Relaxed structures from a DFT study of these cases:
- an O vacancy with Mg in place of Hf beside it near the interface of amorphous HfO2 on amorphous In2O3
- an O vacancy near the interface of amorphous HfO2 on amorphous In2O3

They can include metastable forms and reference structures, such as a clean host or a free molecule. Learned potentials proposed many of the starting structures, and made any amorphous part.

A periodic cell (Hf39In52MgO157, charge -2), relaxed in r2SCAN:
249
Lattice="11 0 0 0 11 0 0 0 26.2338" pbc="T T T"
Hf 7.726 8.116 0.223
O 5.846 9.457 0.227
Hf 5.55 5.501 0.313
O 9.532 7.136 0.26
O 10.998 4.549 0.37
O 1.063 0.829 0.547
O 3.865 6.469 0.504
In 1.794 5.686 0.618
In 9.849 0.216 0.651
O 7.743 0.823 0.718
O 2.717 3.671 0.974
O 2.794 9.678 1.093
In 5.736 0.335 1.379
In 0.752 2.902 1.408
In 4.321 8.297 1.437
O 3.781 1.266 1.575
O 6.454 7.18 1.597
O 8.662 9.313 1.66
O 9.882 1.989 1.886
In 10.724 8.322 1.902
In 7.92 2.913 2.036
O 5.574 4.609 2.077
O 1.526 7.266 2.072
In 2.117 0.152 2.446
O 6.106 2.019 2.6
In 4.189 3.07 2.684
O 0.998 4.763 2.86
O 8.264 4.826 2.87
O 0.176 10.202 3.019
O 5.599 10.155 3.191
O 1.349 1.957 3.275
In 6.492 5.953 3.433
O 4.26 7.487 3.4
In 7.491 9.231 3.352
In 10.131 5.35 3.598
In 2.353 6.453 3.796
O 10.08 7.481 3.767
In 10.248 1.463 3.928
O 8.219 2.101 4.091
O 3.491 4.515 4.147
O 7.182 7.59 4.472
O 2.645 10.573 4.489
In 6.318 0.989 4.57
O 4.336 2.002 4.629
In 1.575 3.61 4.639
O 10.433 3.449 4.776
In 4.203 9.057 4.842
O 7.895 10.521 4.913
In 0.743 9.587 5.006
O 2.21 8.063 5.269
O 6.402 5.014 5.387
O 1.277 5.593 5.55
In 8.274 3.591 5.594
O 9.196 5.503 5.628
O 10.691 0.485 5.692
In 8.955 7.535 5.668
In 4.778 3.724 5.805
In 3.178 0.867 6.145
O 6.662 2.393 6.246
O 5.061 10.685 6.158
O 1.823 2.583 6.443
O 10.347 8.919 6.488
O 4.573 7.921 6.637
In 8.96 10.562 6.68
In 10.75 4.944 6.953
In 2.593 6.761 6.997
In 5.988 6.361 7.11
O 4.142 5.207 7.219
O 7.535 7.926 7.17
O 9.613 3.136 7.443
In 0.308 1.607 7.533
O 4.196 2.34 7.454
O 1.866 10.933 7.66
In 5.99 1.406 7.935
In 5.663 9.376 7.865
O 1.512 5.046 8.148
O 7.372 10.784 8.1
O 9.997 6.436 8.25
O 10.095 0.141 8.417
In 2.915 3.616 8.479
O 7.268 5.194 8.58
O 1.643 7.711 8.586
In 0.394 9.351 8.59
O 4.674 0.015 9.091
In 8.222 7.219 9.072
O 5.892 7.71 9.114
O 1.459 2.202 9.378
In 8.69 3.546 9.361
O 6.615 2.45 9.646
In 2.647 0.423 9.685
In 0.576 6.116 9.67
O 9.559 8.865 9.691
In 8.607 10.848 9.998
O 4.047 4.179 10.107
O 10.395 4.413 10.102
In 6.04 4.546 10.156
O 1.352 10.016 10.479
O 9.286 1.866 10.667
In 5.543 0.947 10.936
O 6.653 10.138 10.911
In 0.321 2.852 11.125
In 5.647 8.112 11.142
O 7.837 7.357 11.179
O 3.521 7.478 11.301
O 3.569 1.325 11.438
O 7.758 4.361 11.4
O 0.42 7.124 11.47
O 1.631 4.664 11.595
In 3.565 5.429 11.727
O 5.631 5.981 11.683
In 9.635 8.261 11.801
In 1.942 8.63 11.914
O 9.057 10.312 12.036
In 8.284 2.69 12.482
O 6.689 1.338 12.597
O 0.902 1.536 12.791
In 7.458 5.981 12.82
O 10.22 3.666 12.936
In 0.162 5.507 12.965
In 2.985 2.434 13.15
O 5.928 8.726 13.16
In 7.226 10.37 13.187
O 4.299 4.09 13.283
O 0.205 9.002 13.284
O 9.359 6.806 13.418
In 10.432 10.938 13.43
O 3.223 9.126 13.527
O 9.226 1.569 14.048
O 1.623 3.822 14.247
O 7.232 3.652 14.329
O 3.705 1.093 14.642
Hf 0.139 2.615 14.627
O 6.088 6.256 14.57
O 8.855 9.441 14.622
Hf 4.712 8.235 14.747
O 0.687 6.394 14.766
In 2.317 10.482 14.778
Hf 5.363 4.273 14.996
Hf 10.483 8.001 15.094
O 6.923 0.366 15.178
O 0.533 0.513 15.184
Mg 2.234 5.393 15.559
O 1.26 8.85 15.649
Hf 7.988 2.189 15.659
O 9.715 3.6 15.703
O 6.399 8.578 15.824
O 3.438 7.095 15.908
O 3.62 3.885 15.983
O 3.969 9.738 16.056
Hf 4.989 0.644 16.228
O 9.062 6.462 16.191
O 5.947 2.568 16.342
Hf 8.124 10.024 16.48
O 9.191 0.791 16.609
O 0.94 2.424 16.635
Hf 7.123 6.858 16.559
O 5.794 5.287 16.815
O 10.042 9.201 16.885
Hf 2.367 8.39 17.209
Hf 9.406 4.721 17.306
Hf 0.165 0.739 17.417
O 1.748 5.039 17.434
O 8.104 3.185 17.543
O 6.306 10.73 17.53
Hf 2.608 3.185 17.609
O 3.712 1.109 17.658
O 7.835 8.323 17.807
O 1.555 10.312 17.823
Hf 6.322 3.921 18.117
O 0.745 7.444 18.052
O 7.699 5.584 18.324
O 4.451 3.395 18.576
O 10.609 4.428 18.812
O 8.559 10.314 18.817
Hf 10.047 8.574 18.855
O 10.102 1.535 19.033
O 1.519 1.589 18.971
O 3.23 8.952 19.046
Hf 6.63 9.621 19.126
Hf 2.949 0.067 19.318
Hf 1.274 5.776 19.312
O 5.863 7.771 19.316
O 3.208 6.225 19.582
O 2.163 3.835 19.651
O 9.075 7.203 19.92
O 4.971 10.573 19.962
Hf 0.27 2.887 20.117
O 6.157 4.436 20.151
Hf 7.17 6.384 20.259
O 10.574 9.909 20.256
Hf 8.981 0.557 20.415
Hf 4.106 3.59 20.533
Hf 4.052 7.678 20.468
O 7.223 1.757 20.563
O 0.504 7.433 20.558
O 3.717 1.626 20.77
O 7.238 10.196 21.045
O 0.327 4.885 21.176
O 1.998 10.673 21.198
O 9.611 2.446 21.336
O 8.478 5.09 21.284
Hf 5.655 0.71 21.536
O 5.498 6.687 21.509
Hf 0.893 9.053 21.733
Hf 7.479 3.445 21.823
Hf 9.949 6.489 21.82
O 1.128 2.423 21.973
O 3.237 4.679 21.972
O 7.831 7.545 22.009
O 2.807 8.022 22.021
O 5.406 2.785 22.166
O 9.351 0.084 22.368
O 10.041 8.489 22.627
O 4.287 10.886 22.734
Hf 2.509 1.017 22.799
Hf 8.078 9.522 22.882
Hf 1.354 4.408 22.995
O 6.482 4.764 23.156
O 0.706 6.445 23.152
Hf 10.262 1.745 23.279
Hf 6.499 6.782 23.391
O 6.815 0.278 23.497
O 8.238 2.734 23.504
Hf 4.469 4.358 23.609
O 6.176 8.807 23.62
O 0.845 0.547 23.793
O 3.023 2.78 23.795
O 1.183 8.996 23.82
O 9.271 6.24 23.883
O 10.786 3.618 23.976
O 4.59 6.399 23.983
Hf 2.641 7.267 24.005
O 2.527 5.189 24.475
Hf 5.049 10.267 24.546
Hf 10.49 7.842 24.683
O 8.591 8.97 24.789
O 3.16 0.407 24.855
O 3.537 8.887 24.896
O 9.399 1.077 25.012
Hf 7.464 1.724 25.101
In 9.413 4.703 25.304
O 6.93 6.51 25.408
O 4.996 3.869 25.504
Hf 1.797 10.076 25.547
O 5.505 1.111 25.56
O 1.28 7.305 25.587
In 3.554 2.226 25.868
O 7.864 3.541 26.148
O 10.891 9.472 26.221

A periodic cell (Hf39In52MgO157, charge +1, net moment 1 μB), relaxed in r2SCAN:
249
Lattice="11 0 0 0 11 0 0 0 26.2338" pbc="T T T"
O 10.882 9.457 0.022
Hf 7.719 8.11 0.207
Hf 5.565 5.461 0.324
O 9.521 7.154 0.316
O 5.835 9.463 0.268
O 10.962 4.519 0.438
In 1.83 5.591 0.485
In 9.793 0.177 0.619
O 1.066 0.774 0.554
O 3.87 6.415 0.573
O 7.722 0.845 0.723
O 2.697 3.618 0.982
O 2.705 9.551 1.187
In 0.739 2.789 1.274
In 5.744 0.332 1.391
In 4.359 8.279 1.399
O 3.782 1.224 1.587
O 6.462 7.192 1.641
O 8.63 9.348 1.677
O 9.883 1.934 1.867
In 10.649 8.352 1.905
In 7.926 2.88 2.028
O 5.575 4.588 2.106
O 1.46 7.176 2.079
In 2.118 0.143 2.455
O 6.108 2.006 2.632
In 4.181 3.042 2.686
O 8.261 4.776 2.932
O 1.068 5.052 2.854
O 0.192 10.196 3.061
O 1.378 2.032 3.217
O 5.601 10.169 3.242
In 6.513 5.935 3.434
O 4.242 7.539 3.404
In 7.465 9.193 3.359
In 10.122 5.387 3.578
O 10.048 7.502 3.763
In 10.285 1.46 3.895
In 2.44 6.472 3.865
O 8.252 2.066 4.099
O 3.494 4.509 4.153
O 7.184 7.565 4.501
O 2.642 10.6 4.509
In 6.332 0.98 4.575
O 4.335 2.01 4.64
O 10.47 3.486 4.62
In 1.58 3.644 4.639
In 4.216 9.099 4.852
O 7.884 10.481 4.925
In 0.759 9.611 5.044
O 2.22 8.082 5.293
O 6.421 5.016 5.395
In 8.293 3.603 5.543
O 9.246 5.496 5.644
O 1.3 5.596 5.584
O 10.691 0.507 5.678
In 8.961 7.525 5.688
In 4.798 3.731 5.805
In 3.177 0.893 6.153
O 6.676 2.4 6.228
O 5.065 10.713 6.175
O 1.801 2.593 6.429
O 10.342 8.928 6.478
O 4.593 7.949 6.63
In 8.964 10.578 6.667
In 10.766 4.968 7.022
In 2.614 6.773 7.032
In 6.003 6.378 7.115
O 4.17 5.231 7.201
O 7.558 7.914 7.19
O 4.194 2.365 7.44
O 9.618 3.133 7.369
In 0.313 1.599 7.534
O 1.864 10.931 7.632
In 5.979 1.402 7.901
In 5.674 9.382 7.888
O 7.37 10.792 8.067
O 1.561 5.072 8.155
O 10.044 6.485 8.28
O 10.092 0.135 8.397
In 2.918 3.611 8.494
O 7.276 5.192 8.557
O 1.657 7.721 8.599
In 0.369 9.322 8.615
O 4.667 0.024 9.054
In 8.242 7.203 9.092
O 5.879 7.701 9.105
In 8.668 3.505 9.324
O 1.472 2.187 9.354
O 6.619 2.447 9.597
In 2.642 0.405 9.676
In 0.628 6.083 9.725
O 9.54 8.88 9.696
O 10.434 4.331 9.926
In 8.598 10.843 9.999
O 4.06 4.178 10.097
In 6.048 4.55 10.145
O 1.358 10 10.462
O 9.272 1.849 10.628
O 6.652 10.132 10.841
In 5.545 0.931 10.915
In 0.31 2.857 11.104
In 5.652 8.093 11.146
O 7.832 7.34 11.175
O 7.787 4.355 11.336
O 3.512 7.465 11.299
O 3.577 1.322 11.394
O 1.595 4.741 11.49
O 0.384 7.146 11.47
In 3.567 5.419 11.73
O 5.639 5.964 11.675
In 9.607 8.269 11.829
In 1.931 8.622 11.928
O 9.04 10.323 12.035
In 8.28 2.695 12.459
O 6.694 1.335 12.558
O 0.913 1.562 12.756
In 7.458 5.94 12.833
O 10.216 3.686 12.868
In 0.169 5.52 12.986
In 2.985 2.408 13.141
O 5.913 8.763 13.131
O 4.287 4.067 13.249
In 7.223 10.383 13.207
O 0.198 9.01 13.277
O 9.341 6.796 13.42
O 3.214 9.128 13.52
In 10.407 10.934 13.458
O 9.236 1.601 14.024
O 1.606 3.868 14.181
O 7.232 3.692 14.274
O 6.051 6.274 14.543
O 3.708 1.091 14.621
Hf 0.14 2.639 14.605
O 8.868 9.474 14.613
Hf 4.712 8.245 14.742
O 0.687 6.419 14.767
In 2.318 10.485 14.782
Hf 5.345 4.284 14.984
Hf 10.475 8.016 15.109
O 6.93 0.393 15.162
O 0.544 0.544 15.159
Hf 7.993 2.221 15.639
Mg 2.231 5.422 15.565
O 9.714 3.635 15.67
O 1.247 8.87 15.654
O 6.419 8.597 15.791
O 3.435 7.121 15.911
O 3.602 3.902 15.958
O 3.975 9.754 16.049
Hf 4.989 0.659 16.224
O 9.065 6.486 16.191
O 5.95 2.597 16.308
Hf 8.118 10.049 16.483
O 9.193 0.819 16.589
O 0.938 2.457 16.607
Hf 7.124 6.878 16.552
O 5.802 5.299 16.794
O 10.024 9.208 16.886
Hf 2.361 8.41 17.214
Hf 9.412 4.738 17.299
Hf 0.166 0.772 17.408
O 1.751 5.063 17.441
O 8.107 3.206 17.521
O 6.306 10.746 17.518
O 3.711 1.134 17.646
Hf 2.603 3.204 17.606
O 7.811 8.338 17.811
O 1.553 10.338 17.815
Hf 6.323 3.941 18.108
O 0.741 7.465 18.067
O 7.698 5.6 18.321
O 4.445 3.426 18.568
O 10.606 4.441 18.816
O 8.551 10.33 18.815
Hf 10.035 8.587 18.858
O 10.101 1.54 19.037
O 1.516 1.619 18.95
O 3.222 8.963 19.055
Hf 6.62 9.639 19.127
Hf 2.944 0.087 19.308
Hf 1.27 5.791 19.317
O 5.857 7.792 19.346
O 3.209 6.217 19.614
O 2.154 3.85 19.663
O 9.075 7.212 19.932
O 4.964 10.609 19.945
Hf 0.261 2.9 20.117
O 6.16 4.446 20.151
Hf 7.168 6.394 20.257
O 10.562 9.912 20.27
Hf 8.977 0.562 20.418
Hf 4.094 3.624 20.525
Hf 4.046 7.687 20.476
O 7.221 1.765 20.579
O 0.507 7.437 20.585
O 3.715 1.652 20.77
O 7.224 10.2 21.057
O 0.312 4.888 21.197
O 1.995 10.685 21.196
O 9.607 2.451 21.347
O 8.469 5.104 21.302
Hf 5.637 0.733 21.518
O 5.491 6.682 21.526
Hf 0.884 9.068 21.739
Hf 7.478 3.456 21.829
Hf 9.947 6.497 21.824
O 1.12 2.427 21.985
O 3.227 4.683 22.008
O 7.829 7.549 22.031
O 2.809 8.039 22.042
O 5.4 2.805 22.174
O 9.343 0.086 22.378
O 10.042 8.488 22.652
O 4.289 10.897 22.745
Hf 2.497 1.013 22.797
Hf 8.076 9.521 22.886
Hf 1.347 4.405 22.997
O 6.486 4.758 23.196
O 0.709 6.442 23.181
Hf 10.266 1.739 23.272
Hf 6.476 6.78 23.386
O 6.818 0.284 23.525
O 8.253 2.77 23.528
Hf 4.478 4.335 23.612
O 6.185 8.804 23.665
O 0.839 0.533 23.791
O 3.033 2.76 23.814
O 1.183 8.984 23.844
O 9.284 6.23 23.924
O 10.815 3.593 24.025
O 4.571 6.38 24.003
Hf 2.641 7.264 23.998
O 2.498 5.176 24.528
Hf 5.046 10.273 24.539
Hf 10.488 7.824 24.693
O 8.606 8.98 24.811
O 3.148 0.365 24.889
O 9.389 1.089 25.018
O 3.546 8.858 24.95
Hf 7.452 1.721 25.078
In 9.404 4.646 25.286
O 6.906 6.522 25.43
O 4.982 3.852 25.527
O 5.495 1.104 25.573
O 1.288 7.313 25.625
Hf 1.8 10.023 25.564
In 3.572 2.193 25.859
O 7.836 3.555 26.178

A periodic cell (Hf39In52MgO157, charge +2), relaxed in r2SCAN:
249
Lattice="11 0 0 0 11 0 0 0 26.2338" pbc="T T T"
Hf 7.713 8.117 0.223
Hf 5.592 5.459 0.309
O 9.521 7.165 0.293
O 5.811 9.458 0.275
O 10.951 4.549 0.384
In 1.789 5.651 0.545
O 3.885 6.41 0.489
O 1.028 0.835 0.565
In 9.81 0.222 0.664
O 7.702 0.875 0.749
O 2.682 3.664 0.984
O 2.754 9.686 1.112
In 4.25 8.268 1.343
In 5.691 0.344 1.397
In 0.716 2.897 1.405
O 3.746 1.274 1.59
O 6.481 7.142 1.583
O 8.648 9.371 1.643
O 9.861 1.99 1.922
In 10.736 8.323 1.873
In 7.88 2.875 2.037
O 1.53 7.229 2.024
O 5.567 4.596 2.091
In 2.086 0.162 2.457
O 6.066 2.013 2.648
In 4.169 3.074 2.68
O 0.941 4.738 2.872
O 0.184 10.169 3.037
O 8.162 4.709 3.147
O 1.307 1.958 3.301
In 7.481 9.284 3.314
O 5.584 10.202 3.252
In 6.313 6.045 3.436
O 4.285 7.481 3.356
In 10.103 5.374 3.574
In 2.352 6.444 3.737
O 10.021 7.479 3.704
In 10.236 1.495 3.973
O 8.203 2.029 4.096
O 3.47 4.542 4.124
O 7.116 7.655 4.434
O 2.64 10.595 4.517
In 6.293 0.987 4.604
O 4.294 2.04 4.648
In 1.565 3.614 4.622
In 4.214 9.084 4.798
O 10.393 3.485 4.869
O 7.876 10.485 4.948
In 0.745 9.595 5.009
O 2.219 8.067 5.192
In 8.116 3.756 5.314
O 6.301 5.118 5.389
O 1.27 5.616 5.509
In 8.884 7.59 5.576
O 10.697 0.494 5.718
O 9.17 5.569 5.651
In 4.738 3.756 5.809
In 3.172 0.905 6.153
O 6.646 2.492 6.216
O 5.058 10.735 6.151
O 1.815 2.624 6.449
O 10.32 8.9 6.452
O 4.555 7.979 6.617
In 8.967 10.574 6.68
In 10.748 4.879 6.839
In 2.574 6.775 6.91
O 7.534 7.959 7.143
O 4.09 5.253 7.192
In 5.936 6.411 7.155
O 4.19 2.381 7.47
In 0.302 1.652 7.566
O 9.773 3.178 7.651
O 1.87 10.983 7.669
In 5.646 9.456 7.842
In 6.023 1.509 7.948
O 1.464 5.073 8.118
O 7.376 10.852 8.079
O 10.093 0.15 8.416
O 9.79 6.046 8.439
O 1.552 7.75 8.428
In 2.893 3.668 8.474
O 7.183 5.245 8.585
In 0.437 9.46 8.582
In 8.174 7.295 9.041
O 4.682 0.044 9.07
O 5.875 7.788 9.08
O 1.474 2.229 9.39
In 8.984 4.011 9.429
In 0.558 6.246 9.56
O 9.627 8.83 9.628
In 2.69 0.479 9.689
O 6.525 2.397 9.74
O 4.046 4.292 10.049
In 8.617 10.944 9.985
In 6.069 4.453 10.16
O 1.427 10.025 10.444
O 9.362 1.985 10.606
O 10.636 4.618 10.563
O 6.687 10.144 10.877
In 5.532 0.921 10.965
O 7.867 7.408 11.139
In 5.684 8.102 11.125
In 0.378 2.74 11.19
O 7.868 4.389 11.335
O 3.57 7.492 11.347
O 3.578 1.385 11.446
O 0.573 7.12 11.426
In 3.61 5.454 11.726
O 5.689 5.94 11.666
In 9.715 8.276 11.729
O 1.892 4.284 11.918
In 1.993 8.676 11.93
O 9.109 10.331 11.972
In 8.34 2.672 12.437
O 6.747 1.323 12.576
In 0.127 5.426 12.765
In 7.529 6.022 12.76
O 0.915 1.449 12.862
O 10.252 3.578 13.022
In 2.938 2.571 13.121
O 5.976 8.704 13.132
O 0.22 8.995 13.232
In 7.276 10.358 13.152
O 9.423 6.809 13.319
O 4.228 4.29 13.49
O 3.269 9.29 13.477
In 10.414 10.906 13.473
O 9.191 1.518 14.06
O 7.25 3.609 14.268
O 1.641 3.706 14.448
O 6.348 6.205 14.575
O 0.718 6.373 14.571
O 8.878 9.423 14.594
O 3.697 1.205 14.674
Hf 0.128 2.563 14.705
Hf 4.709 8.338 14.709
In 2.314 10.57 14.767
Hf 5.524 4.334 14.982
Hf 10.519 7.947 15.02
O 6.894 0.332 15.164
Mg 2.305 5.433 15.202
O 0.498 0.468 15.253
O 1.278 8.821 15.591
Hf 7.983 2.163 15.655
O 9.682 3.567 15.727
O 3.47 7.105 15.722
O 6.398 8.568 15.828
O 3.971 9.773 16.019
Hf 5.014 0.649 16.193
O 3.579 3.852 16.159
O 9.107 6.447 16.177
O 5.919 2.593 16.295
Hf 7.145 6.851 16.546
Hf 8.12 9.992 16.46
O 9.151 0.766 16.617
O 0.887 2.347 16.756
O 5.763 5.31 16.817
O 10.086 9.227 16.885
O 2.706 4.746 17.004
Hf 2.371 8.355 17.154
Hf 9.395 4.716 17.303
Hf 0.092 0.62 17.449
O 6.312 10.734 17.536
O 8.069 3.175 17.552
O 3.691 1.016 17.673
Hf 2.615 2.82 17.77
O 7.881 8.321 17.794
O 1.544 10.221 17.841
O 0.861 7.226 17.976
Hf 6.3 3.922 18.121
O 7.703 5.581 18.313
O 4.5 3.241 18.624
O 10.834 4.495 18.619
Hf 10.001 8.584 18.841
O 8.579 10.294 18.829
O 10.083 1.557 19.034
O 3.246 8.881 18.998
O 1.516 1.478 19.06
Hf 6.631 9.611 19.123
O 5.878 7.756 19.29
Hf 2.945 10.946 19.369
Hf 1.257 5.836 19.492
O 2.15 3.826 19.572
O 3.207 6.186 19.586
O 9.074 7.197 19.925
O 4.951 10.492 20.002
Hf 0.262 2.88 20.11
O 6.147 4.442 20.147
O 10.584 9.893 20.24
Hf 7.167 6.378 20.253
Hf 8.959 0.571 20.429
Hf 4.064 7.66 20.46
O 7.21 1.756 20.589
Hf 4.132 3.569 20.552
O 0.498 7.426 20.56
O 3.722 1.594 20.779
O 7.238 10.198 21.043
O 0.287 4.871 21.149
O 2.007 10.637 21.219
O 9.606 2.454 21.343
O 8.47 5.083 21.289
Hf 5.644 0.693 21.546
O 5.497 6.682 21.493
Hf 7.464 3.449 21.845
Hf 0.88 9.053 21.755
O 1.126 2.42 21.943
Hf 9.902 6.498 21.859
O 3.204 4.663 21.958
O 7.825 7.536 22.02
O 2.793 8.014 21.999
O 5.388 2.789 22.172
O 9.344 0.085 22.369
O 10.025 8.49 22.637
Hf 2.504 1.024 22.802
O 4.274 10.888 22.755
Hf 8.065 9.526 22.891
Hf 1.345 4.398 23.002
O 0.707 6.437 23.115
O 6.458 4.772 23.162
Hf 10.246 1.735 23.292
Hf 6.46 6.796 23.385
O 6.804 0.297 23.506
O 8.234 2.777 23.541
Hf 4.446 4.362 23.609
O 6.163 8.821 23.629
O 0.832 0.55 23.792
O 2.989 2.789 23.797
O 1.173 9 23.825
O 9.282 6.236 23.908
O 4.55 6.406 23.946
O 10.789 3.603 23.982
Hf 2.621 7.274 23.993
O 2.501 5.189 24.488
Hf 5.028 10.272 24.558
Hf 10.47 7.853 24.701
O 8.58 8.979 24.795
O 3.14 0.414 24.865
O 3.519 8.879 24.933
O 9.364 1.085 25.028
Hf 7.429 1.734 25.105
In 9.39 4.659 25.279
O 6.913 6.528 25.389
O 4.977 3.851 25.495
Hf 1.772 10.094 25.549
O 5.48 1.103 25.577
O 1.256 7.298 25.577
In 3.527 2.23 25.87
O 7.807 3.586 26.189
O 10.874 9.485 26.225

A periodic cell (Hf39In52MgO157, charge +4), relaxed in r2SCAN:
249
Lattice="11 0 0 0 11 0 0 0 26.2338" pbc="T T T"
O 10.893 9.497 -0.001
Hf 7.731 8.139 0.202
Hf 5.653 5.444 0.313
O 9.536 7.179 0.289
O 5.85 9.484 0.26
O 10.991 4.548 0.369
In 1.859 5.619 0.431
O 3.938 6.403 0.488
O 1.047 0.826 0.586
In 9.813 0.234 0.653
O 7.714 0.918 0.746
O 2.699 3.658 0.993
O 2.735 9.612 1.162
In 4.332 8.274 1.307
In 5.716 0.356 1.389
In 0.73 2.887 1.393
O 3.756 1.262 1.589
O 6.505 7.169 1.59
O 8.661 9.393 1.635
O 9.875 1.999 1.925
In 10.711 8.328 1.867
In 7.891 2.888 2.031
O 1.442 7.093 2.01
O 5.58 4.594 2.104
In 2.1 0.151 2.465
O 6.076 2.016 2.659
In 4.175 3.067 2.682
O 0.907 4.73 2.893
O 0.2 10.152 3.04
O 8.16 4.719 3.174
O 5.592 10.187 3.229
O 1.316 1.967 3.307
O 4.286 7.464 3.332
In 7.489 9.267 3.299
In 6.281 6.065 3.441
In 10.09 5.403 3.619
In 2.382 6.426 3.728
O 10 7.5 3.721
In 10.238 1.495 3.97
O 8.21 2.033 4.093
O 3.453 4.531 4.129
O 7.092 7.665 4.452
O 2.642 10.572 4.515
In 6.296 0.969 4.589
O 4.284 2.03 4.646
In 1.561 3.603 4.648
In 4.224 9.065 4.777
O 10.39 3.489 4.895
O 7.89 10.474 4.933
In 0.743 9.574 5.01
O 2.217 8.041 5.168
In 8.075 3.777 5.283
O 6.267 5.115 5.386
O 1.246 5.605 5.505
In 8.852 7.603 5.595
O 10.705 0.491 5.713
O 9.151 5.576 5.703
In 4.726 3.732 5.82
In 3.181 0.879 6.139
O 5.076 10.711 6.119
O 6.636 2.487 6.194
O 1.823 2.604 6.464
O 10.311 8.894 6.467
O 4.544 7.937 6.592
In 8.976 10.594 6.665
In 10.727 4.843 6.858
In 2.571 6.748 6.894
O 4.071 5.206 7.234
In 5.91 6.372 7.166
O 7.505 7.931 7.176
O 4.186 2.349 7.484
In 0.316 1.62 7.572
O 1.861 10.926 7.626
O 9.81 3.149 7.727
In 5.682 9.407 7.796
In 6.029 1.473 7.904
O 1.452 5.042 8.108
O 7.392 10.84 8.065
O 10.104 0.129 8.429
O 1.528 7.716 8.405
In 2.876 3.628 8.484
O 7.113 5.221 8.603
O 9.748 5.95 8.572
In 0.388 9.407 8.563
O 4.712 10.969 8.999
In 8.111 7.241 9.081
O 5.815 7.761 9.09
O 1.505 2.142 9.42
In 9.037 4.009 9.498
In 2.706 0.341 9.603
In 0.585 6.224 9.559
O 9.568 8.802 9.626
O 6.482 2.375 9.712
In 8.623 10.887 9.976
In 5.992 4.388 10.146
O 3.898 4.196 10.197
O 1.412 9.939 10.422
O 9.324 1.957 10.635
O 10.858 4.51 10.615
In 5.588 0.828 10.875
O 6.724 10.072 10.857
In 5.625 8.062 11.121
In 0.324 2.55 11.177
O 7.809 7.369 11.177
O 7.872 4.372 11.321
O 3.621 1.114 11.364
O 0.461 7.091 11.421
O 3.486 7.362 11.43
O 5.669 5.901 11.618
In 9.629 8.282 11.731
In 3.664 5.363 11.908
In 1.925 8.611 11.946
O 9.092 10.34 11.999
In 8.269 2.654 12.464
O 6.7 1.284 12.562
O 1.802 4.354 12.599
O 1.056 1.48 12.847
In 10.901 5.494 12.766
In 7.408 5.958 12.804
O 10.242 3.568 13.01
In 3.197 2.192 13.057
O 5.856 8.723 13.109
O 4.477 3.86 13.206
In 7.211 10.324 13.161
O 0.159 8.899 13.254
O 9.287 6.798 13.35
O 3.163 9.144 13.547
In 10.307 10.76 13.624
O 9.285 1.536 14.045
O 1.839 3.837 14.003
O 7.3 3.615 14.296
O 6.036 6.205 14.521
Hf 0.155 2.546 14.568
O 8.831 9.398 14.588
O 3.745 1.01 14.656
O 0.619 6.256 14.652
Hf 4.663 8.239 14.732
In 2.283 10.474 14.827
Hf 5.381 4.19 14.999
Hf 10.414 7.819 15.053
O 6.956 0.336 15.163
O 0.506 0.481 15.205
Mg 2.228 5.485 15.581
Hf 8.021 2.159 15.658
O 9.779 3.502 15.738
O 1.133 8.81 15.67
O 6.374 8.552 15.757
O 3.585 3.93 15.902
O 3.372 7.132 15.89
O 9.007 6.368 16.087
O 3.927 9.716 16.08
Hf 5.013 0.618 16.254
O 5.956 2.545 16.309
O 1.089 2.463 16.471
Hf 7.092 6.808 16.499
Hf 8.106 10.002 16.478
O 9.234 0.722 16.606
O 5.8 5.245 16.79
O 9.922 8.905 16.865
Hf 2.365 8.427 17.238
Hf 9.412 4.69 17.295
Hf 0.213 0.867 17.422
O 1.758 5.067 17.431
O 8.113 3.155 17.529
O 6.345 10.726 17.532
Hf 2.637 3.242 17.609
O 3.727 1.098 17.657
O 7.741 8.311 17.742
O 1.435 10.323 17.838
Hf 6.354 3.919 18.136
O 0.794 7.451 18.074
O 7.714 5.586 18.297
O 4.471 3.418 18.553
O 10.626 4.446 18.796
O 8.622 10.258 18.809
O 1.543 1.686 18.902
Hf 10.173 8.595 18.947
O 10.119 1.574 19.032
O 3.224 9.026 19.02
Hf 6.662 9.641 19.154
Hf 2.968 0.119 19.338
Hf 1.298 5.804 19.326
O 5.894 7.796 19.302
O 3.217 6.308 19.561
O 2.192 3.885 19.658
O 9.083 7.265 19.898
O 4.985 10.563 19.983
Hf 0.274 2.937 20.133
O 6.173 4.465 20.148
Hf 7.199 6.399 20.247
O 10.597 9.983 20.328
Hf 9.002 0.577 20.421
Hf 4.127 3.623 20.525
O 0.496 7.512 20.547
Hf 4.06 7.758 20.452
O 7.236 1.791 20.56
O 3.753 1.652 20.735
O 7.271 10.239 21.05
O 0.337 4.931 21.171
O 2.012 10.734 21.196
O 9.619 2.477 21.349
O 8.506 5.124 21.269
Hf 5.671 0.748 21.54
O 5.514 6.756 21.472
Hf 7.505 3.479 21.823
Hf 9.958 6.535 21.832
Hf 0.911 9.12 21.766
O 1.147 2.463 21.968
O 3.256 4.71 21.972
O 7.853 7.567 22.016
O 2.824 8.094 22.009
O 5.417 2.82 22.17
O 9.343 0.137 22.39
O 10.054 8.53 22.648
O 4.291 10.938 22.748
Hf 2.507 1.056 22.815
Hf 8.097 9.561 22.892
Hf 1.378 4.433 22.981
O 6.489 4.82 23.127
O 0.758 6.497 23.119
Hf 10.266 1.779 23.297
Hf 6.476 6.839 23.372
O 6.822 0.342 23.514
O 8.255 2.84 23.552
Hf 4.494 4.377 23.591
O 6.191 8.862 23.626
O 0.842 0.582 23.802
O 3.028 2.814 23.8
O 1.208 9.043 23.837
O 9.341 6.266 23.9
O 4.568 6.435 23.91
O 10.823 3.649 23.986
Hf 2.662 7.317 23.974
O 2.524 5.222 24.499
Hf 5.051 10.314 24.54
Hf 10.494 7.887 24.691
O 8.61 9.014 24.799
O 3.151 0.422 24.882
O 9.38 1.143 25.041
O 3.557 8.897 24.955
Hf 7.442 1.774 25.094
In 9.405 4.684 25.267
O 6.933 6.553 25.378
O 5.007 3.868 25.49
O 5.494 1.131 25.58
O 1.293 7.337 25.58
Hf 1.801 10.09 25.573
In 3.559 2.245 25.862
O 7.802 3.65 26.206
